Relaxed surfaces of GaFe2Co3 (P-3m1)

Miller indices refer to the conventional cell with roughly a = 4.0 Å, c = 4.9 Å. A slab's termination, or an adsorbate's site, needn't be the most stable one. Unless it was free, the lattice is the bulk crystal's, which may come from another functional.

A (10-12) slab (12 Co, 8 Fe and 4 Ga atoms, net moment 39.3 μB), relaxed in RPBE:
24
Lattice="4.0711 0 0 0 8.6611 0 0 0 20.3766" pbc="T T F"
Ga 0 2.933 6.938
Fe 0 5.812 7.123
Fe 0 0.054 7.187
Co 2.036 1.5 7.201
Co 2.036 4.396 7.249
Co 2.036 7.232 7.213
Co 0 4.364 9.134
Co 0 7.238 9.11
Ga 2.036 0.062 9.205
Co 0 1.538 9.183
Fe 2.036 2.922 9.162
Fe 2.036 5.822 9.168
Fe 0 0.068 11.209
Co 2.036 1.526 11.242
Fe 0 2.968 11.214
Co 2.036 4.352 11.193
Ga 0 5.829 11.171
Co 2.036 7.313 11.267
Co 0 1.494 13.127
Co 0 4.39 13.175
Fe 2.036 5.837 13.19
Co 0 7.319 13.164
Fe 2.036 0.078 13.253
Ga 2.036 2.957 13.439

A (10-12) slab with H added as an adsorbate (24 Co, 16 Fe, 8 Ga and 1 H atoms, net moment 78 μB), relaxed in RPBE with the first 24 atoms held:
49
Lattice="8.1423 0 0 0 8.6611 0 0 0 20.3766" pbc="T T F"
Ga 0 2.933 5.688
Ga 4.071 2.933 5.688
Fe 0 0.054 5.937
Fe 4.071 0.054 5.937
Fe 0 5.812 5.873
Fe 4.071 5.812 5.873
Co 2.036 1.5 5.951
Co 6.107 1.5 5.951
Co 2.036 4.396 5.999
Co 6.107 4.396 5.999
Co 2.036 7.232 5.963
Co 6.107 7.232 5.963
Co 0 1.538 7.933
Co 4.071 1.538 7.933
Fe 2.036 2.922 7.912
Fe 6.107 2.922 7.912
Co 0 4.364 7.884
Co 4.071 4.364 7.884
Fe 2.036 5.822 7.918
Fe 6.107 5.822 7.918
Co 0 7.238 7.86
Co 4.071 7.238 7.86
Ga 2.036 0.062 7.955
Ga 6.107 0.062 7.955
Co 2.034 4.355 9.942
Co 6.105 4.354 9.941
Ga 0 5.83 9.909
Ga 4.074 5.83 9.923
Fe -0.001 0.063 9.955
Fe 4.071 0.071 9.956
Co 2.031 1.522 9.99
Co 6.11 1.523 9.992
Fe 0 2.971 9.97
Fe 4.07 2.965 9.96
Co 2.033 7.312 10.019
Co 6.106 7.312 10.017
Co 0.003 1.493 11.871
Co 4.072 1.5 11.874
Co 0 4.422 11.929
Co 4.071 4.383 11.915
Co 0.002 7.304 11.921
Co 4.073 7.323 11.91
Fe 2.035 0.078 12.005
Fe 6.104 0.079 12.006
Fe 2.067 5.838 11.96
Fe 6.088 5.842 11.972
Ga 2.021 2.97 12.174
Ga 6.122 2.97 12.179
H 7.785 5.852 12.85

A (10-12) slab with H added as an adsorbate (24 Co, 16 Fe, 8 Ga and 1 H atoms, net moment 78 μB), relaxed in RPBE with the first 24 atoms held:
49
Lattice="8.1423 0 0 0 8.6611 0 0 0 20.3766" pbc="T T F"
Ga 0 2.933 5.688
Ga 4.071 2.933 5.688
Fe 0 0.054 5.937
Fe 4.071 0.054 5.937
Fe 0 5.812 5.873
Fe 4.071 5.812 5.873
Co 2.036 1.5 5.951
Co 6.107 1.5 5.951
Co 2.036 4.396 5.999
Co 6.107 4.396 5.999
Co 2.036 7.232 5.963
Co 6.107 7.232 5.963
Co 0 1.538 7.933
Co 4.071 1.538 7.933
Fe 2.036 2.922 7.912
Fe 6.107 2.922 7.912
Co 0 4.364 7.884
Co 4.071 4.364 7.884
Fe 2.036 5.822 7.918
Fe 6.107 5.822 7.918
Co 0 7.238 7.86
Co 4.071 7.238 7.86
Ga 2.036 0.062 7.955
Ga 6.107 0.062 7.955
Co 2.036 4.356 9.944
Co 6.106 4.356 9.944
Ga 0 5.829 9.907
Ga 4.071 5.831 9.923
Fe 0 0.063 9.954
Fe 4.071 0.068 9.958
Co 2.034 1.523 9.989
Co 6.109 1.523 9.989
Fe 0 2.971 9.962
Fe 4.071 2.968 9.963
Co 2.035 7.31 10.019
Co 6.107 7.31 10.019
Co 0 1.5 11.866
Co 4.071 1.497 11.873
Co 0 4.399 11.922
Co 4.071 4.397 11.918
Co 0 7.314 11.92
Co 4.071 7.318 11.911
Fe 2.036 0.081 12.004
Fe 6.106 0.081 12.004
Fe 2.042 5.84 11.976
Fe 6.101 5.84 11.976
Ga 2.029 2.967 12.179
Ga 6.113 2.967 12.179
H 0 5.844 12.849

A (10-12) slab with H added as an adsorbate (24 Co, 16 Fe, 8 Ga and 1 H atoms, net moment 78.1 μB), relaxed in RPBE with the first 24 atoms held:
49
Lattice="8.1423 0 0 0 8.6611 0 0 0 20.3766" pbc="T T F"
Ga 0 2.933 5.688
Ga 4.071 2.933 5.688
Fe 0 0.054 5.937
Fe 4.071 0.054 5.937
Fe 0 5.812 5.873
Fe 4.071 5.812 5.873
Co 2.036 1.5 5.951
Co 6.107 1.5 5.951
Co 2.036 4.396 5.999
Co 6.107 4.396 5.999
Co 2.036 7.232 5.963
Co 6.107 7.232 5.963
Co 0 1.538 7.933
Co 4.071 1.538 7.933
Fe 2.036 2.922 7.912
Fe 6.107 2.922 7.912
Co 0 4.364 7.884
Co 4.071 4.364 7.884
Fe 2.036 5.822 7.918
Fe 6.107 5.822 7.918
Co 0 7.238 7.86
Co 4.071 7.238 7.86
Ga 2.036 0.062 7.955
Ga 6.107 0.062 7.955
Fe 8.137 0.069 9.949
Co 6.106 4.351 9.941
Ga 4.07 5.829 9.919
Ga 8.139 5.829 9.921
Fe 4.069 0.064 9.953
Co 2.034 1.515 10.001
Co 6.105 1.525 9.988
Fe 0 2.969 9.965
Fe 4.067 2.967 9.964
Co 2.034 4.363 9.955
Co 2.036 7.311 10.004
Co 6.112 7.313 10.022
Co 4.057 1.485 11.869
Co 8.129 1.497 11.867
Co 4.057 4.395 11.918
Co 8.129 4.383 11.92
Fe 6.098 5.832 11.942
Co 4.085 7.319 11.909
Co 8.13 7.311 11.923
Fe 2.032 0.063 12.019
Fe 6.102 0.079 12.004
Fe 2.034 5.843 11.96
Ga 2.027 2.954 12.181
Ga 6.091 2.955 12.173
H 1.325 7.251 12.954

A (10-12) slab with N added as an adsorbate (24 Co, 16 Fe, 8 Ga and 1 N atoms, net moment 77.1 μB), relaxed in RPBE with the first 24 atoms held:
49
Lattice="8.1423 0 0 0 8.6611 0 0 0 20.3766" pbc="T T F"
Ga 0 2.933 5.688
Ga 4.071 2.933 5.688
Fe 0 0.054 5.937
Fe 4.071 0.054 5.937
Fe 0 5.812 5.873
Fe 4.071 5.812 5.873
Co 2.036 1.5 5.951
Co 6.107 1.5 5.951
Co 2.036 4.396 5.999
Co 6.107 4.396 5.999
Co 2.036 7.232 5.963
Co 6.107 7.232 5.963
Co 0 1.538 7.933
Co 4.071 1.538 7.933
Fe 2.036 2.922 7.912
Fe 6.107 2.922 7.912
Co 0 4.364 7.884
Co 4.071 4.364 7.884
Fe 2.036 5.822 7.918
Fe 6.107 5.822 7.918
Co 0 7.238 7.86
Co 4.071 7.238 7.86
Ga 2.036 0.062 7.955
Ga 6.107 0.062 7.955
Fe 4.088 2.969 9.934
Fe 8.125 2.969 9.934
Co 2.036 4.333 9.924
Co 6.107 4.364 9.948
Ga 0.003 5.843 9.936
Ga 4.069 5.843 9.936
Fe 0.002 0.069 9.965
Fe 4.069 0.069 9.965
Co 2.036 1.546 9.974
Co 6.107 1.515 9.99
Co 2.036 7.313 10.022
Co 6.107 7.318 10.049
Co 4.094 1.54 11.854
Co 8.12 1.54 11.854
Co 4.09 4.347 11.898
Co 8.123 4.347 11.898
Fe 6.107 5.835 11.947
Fe 6.107 0.073 12.01
Fe 2.036 0.359 12.05
Fe 2.036 5.555 11.982
Co 0.124 7.324 11.965
Co 3.947 7.324 11.965
Ga 2.036 2.953 12.228
Ga 6.107 2.954 12.205
N 2.036 7.28 12.537

A (10-12) slab with N added as an adsorbate (24 Co, 16 Fe, 8 Ga and 1 N atoms, net moment 76.7 μB), relaxed in RPBE with the first 24 atoms held:
49
Lattice="8.1423 0 0 0 8.6611 0 0 0 20.3766" pbc="T T F"
Ga 0 2.933 5.688
Ga 4.071 2.933 5.688
Fe 0 0.054 5.937
Fe 4.071 0.054 5.937
Fe 0 5.812 5.873
Fe 4.071 5.812 5.873
Co 2.036 1.5 5.951
Co 6.107 1.5 5.951
Co 2.036 4.396 5.999
Co 6.107 4.396 5.999
Co 2.036 7.232 5.963
Co 6.107 7.232 5.963
Co 0 1.538 7.933
Co 4.071 1.538 7.933
Fe 2.036 2.922 7.912
Fe 6.107 2.922 7.912
Co 0 4.364 7.884
Co 4.071 4.364 7.884
Fe 2.036 5.822 7.918
Fe 6.107 5.822 7.918
Co 0 7.238 7.86
Co 4.071 7.238 7.86
Ga 2.036 0.062 7.955
Ga 6.107 0.062 7.955
Fe 4.074 2.969 9.944
Co 2.031 4.344 9.924
Co 6.105 4.359 9.94
Ga 0.007 5.835 9.926
Ga 4.062 5.847 9.943
Fe 0.005 0.065 9.957
Fe 4.063 0.066 9.964
Co 2.03 1.535 9.975
Co 6.106 1.519 9.987
Fe 8.137 2.971 9.96
Co 2.028 7.318 9.995
Co 6.106 7.312 10.028
Co 4.063 1.526 11.847
Co 0.001 1.489 11.86
Co 0.003 4.399 11.911
Co 4.063 4.35 11.897
Fe 6.105 5.827 11.947
Co 8.106 7.319 11.943
Fe 2.034 0.145 12.04
Fe 6.108 0.083 12.007
Fe 2.041 5.762 11.991
Co 4.08 7.315 11.973
Ga 2.015 2.952 12.177
Ga 6.118 2.958 12.171
N 2.482 7.266 12.898

A (10-12) slab with N added as an adsorbate (24 Co, 16 Fe, 8 Ga and 1 N atoms, net moment 76.5 μB), relaxed in RPBE with the first 24 atoms held:
49
Lattice="8.1423 0 0 0 8.6611 0 0 0 20.3766" pbc="T T F"
Ga 0 2.933 5.688
Ga 4.071 2.933 5.688
Fe 0 0.054 5.937
Fe 4.071 0.054 5.937
Fe 0 5.812 5.873
Fe 4.071 5.812 5.873
Co 2.036 1.5 5.951
Co 6.107 1.5 5.951
Co 2.036 4.396 5.999
Co 6.107 4.396 5.999
Co 2.036 7.232 5.963
Co 6.107 7.232 5.963
Co 0 1.538 7.933
Co 4.071 1.538 7.933
Fe 2.036 2.922 7.912
Fe 6.107 2.922 7.912
Co 0 4.364 7.884
Co 4.071 4.364 7.884
Fe 2.036 5.822 7.918
Fe 6.107 5.822 7.918
Co 0 7.238 7.86
Co 4.071 7.238 7.86
Ga 2.036 0.062 7.955
Ga 6.107 0.062 7.955
Fe 0.001 0.085 9.918
Fe 0 2.947 9.934
Ga 0.001 5.818 9.909
Ga 4.072 5.831 9.925
Fe 4.072 0.054 9.954
Co 2.042 1.526 9.978
Co 6.102 1.526 9.977
Fe 4.072 2.984 9.973
Co 2.025 4.362 9.974
Co 6.118 4.362 9.975
Co 2.018 7.302 10.042
Co 6.126 7.302 10.041
Co 0.001 1.489 11.835
Co 4.072 1.502 11.859
Co 4.072 4.443 11.937
Co 4.073 7.285 11.921
Co 0.001 7.482 11.944
Fe 2.07 0.114 11.995
Fe 6.074 0.113 11.996
Co 0.001 4.221 11.966
Fe 1.99 5.855 12.046
Fe 6.154 5.855 12.046
Ga 2.066 2.935 12.181
Ga 6.078 2.935 12.182
N 0.002 5.85 12.63

A (10-12) slab (24 Co, 16 Fe and 8 Ga atoms, net moment 78.3 μB), relaxed in RPBE with the first 24 atoms held:
48
Lattice="8.1423 0 0 0 8.6611 0 0 0 20.3766" pbc="T T F"
Ga 0 2.933 5.688
Ga 4.071 2.933 5.688
Fe 0 0.054 5.937
Fe 4.071 0.054 5.937
Fe 0 5.812 5.873
Fe 4.071 5.812 5.873
Co 2.036 1.5 5.951
Co 6.107 1.5 5.951
Co 2.036 4.396 5.999
Co 6.107 4.396 5.999
Co 2.036 7.232 5.963
Co 6.107 7.232 5.963
Co 0 1.538 7.933
Co 4.071 1.538 7.933
Fe 2.036 2.922 7.912
Fe 6.107 2.922 7.912
Co 0 4.364 7.884
Co 4.071 4.364 7.884
Fe 2.036 5.822 7.918
Fe 6.107 5.822 7.918
Co 0 7.238 7.86
Co 4.071 7.238 7.86
Ga 2.036 0.062 7.955
Ga 6.107 0.062 7.955
Co 2.036 4.354 9.942
Co 6.107 4.354 9.942
Ga 0 5.829 9.922
Ga 4.071 5.83 9.921
Fe 0 0.067 9.956
Fe 4.071 0.066 9.957
Co 2.036 1.525 9.99
Co 6.107 1.525 9.99
Fe 0 2.97 9.961
Fe 4.071 2.971 9.963
Co 2.035 7.312 10.017
Co 6.107 7.312 10.017
Co 0 1.494 11.873
Co 4.071 1.494 11.873
Co 0 4.388 11.922
Co 4.071 4.393 11.922
Fe 2.034 5.841 11.946
Fe 6.108 5.841 11.946
Co 0 7.326 11.914
Co 4.071 7.323 11.914
Fe 2.036 0.081 12.006
Fe 6.106 0.081 12.006
Ga 2.037 2.957 12.179
Ga 6.105 2.957 12.179
